Relaxed structures: CsTlClBr

Films of CsTlClBr with (110) faces were cut to different thicknesses. Each has the bulk's composition, and bare surfaces. Indices refer to the conventional cell of the ordered crystal (P4mm). The in-plane lattice was held at the bulk's, and all atoms relaxed.

The (110) surface of CsTlClBr (P4mm), 3.4 Å film, relaxed in PBE (GPAW):
4
Lattice="7.308 0 0 0 6.8671 0 0 0 13" pbc="T T F"
Cl 4.114 0 6.5
Tl 6.903 0 6.5
Cs 3.515 3.434 6.5
Br 7.149 3.434 6.5

The (110) surface of CsTlClBr (P4mm), 6.9 Å film, relaxed in PBE (GPAW):
8
Lattice="7.308 0 0 0 6.8671 0 0 0 16.4338" pbc="T T F"
Cs 3.532 3.434 6.432
Cl 4.03 0 6.607
Tl 6.95 0 6.638
Br 7.17 3.434 6.689
Br 7.17 0 9.745
Cl 4.03 3.434 9.826
Tl 6.95 3.434 9.796
Cs 3.532 0 10.002

The (110) surface of CsTlClBr (P4mm), 10.3 Å film, relaxed in PBE (GPAW):
12
Lattice="7.308 0 0 0 6.8671 0 0 0 19.8675" pbc="T T F"
Cs 3.569 3.434 6.436
Cl 4.097 0 6.531
Br 7.207 3.434 6.612
Tl 6.976 0 6.681
Cs 3.438 0 9.934
Br 7.086 0 9.934
Cl 3.903 3.434 9.934
Tl 6.92 3.434 9.934
Tl 6.976 0 13.186
Cl 4.097 0 13.337
Br 7.207 3.434 13.255
Cs 3.569 3.434 13.432

The (110) surface of CsTlClBr (P4mm), 13.7 Å film, relaxed in PBE (GPAW):
16
Lattice="7.308 0 0 0 6.8671 0 0 0 23.3013" pbc="T T F"
Cs 3.564 3.434 6.402
Cl 4.077 0 6.515
Tl 6.979 0 6.634
Br 7.201 3.434 6.681
Br 7.138 0 9.792
Cs 3.493 0 9.935
Cl 3.961 3.434 9.86
Tl 6.95 3.434 9.87
Cl 3.961 0 13.441
Tl 6.95 0 13.432
Cs 3.493 3.434 13.366
Br 7.138 3.434 13.509
Br 7.201 0 16.621
Tl 6.979 3.434 16.667
Cl 4.077 3.434 16.787
Cs 3.564 0 16.899
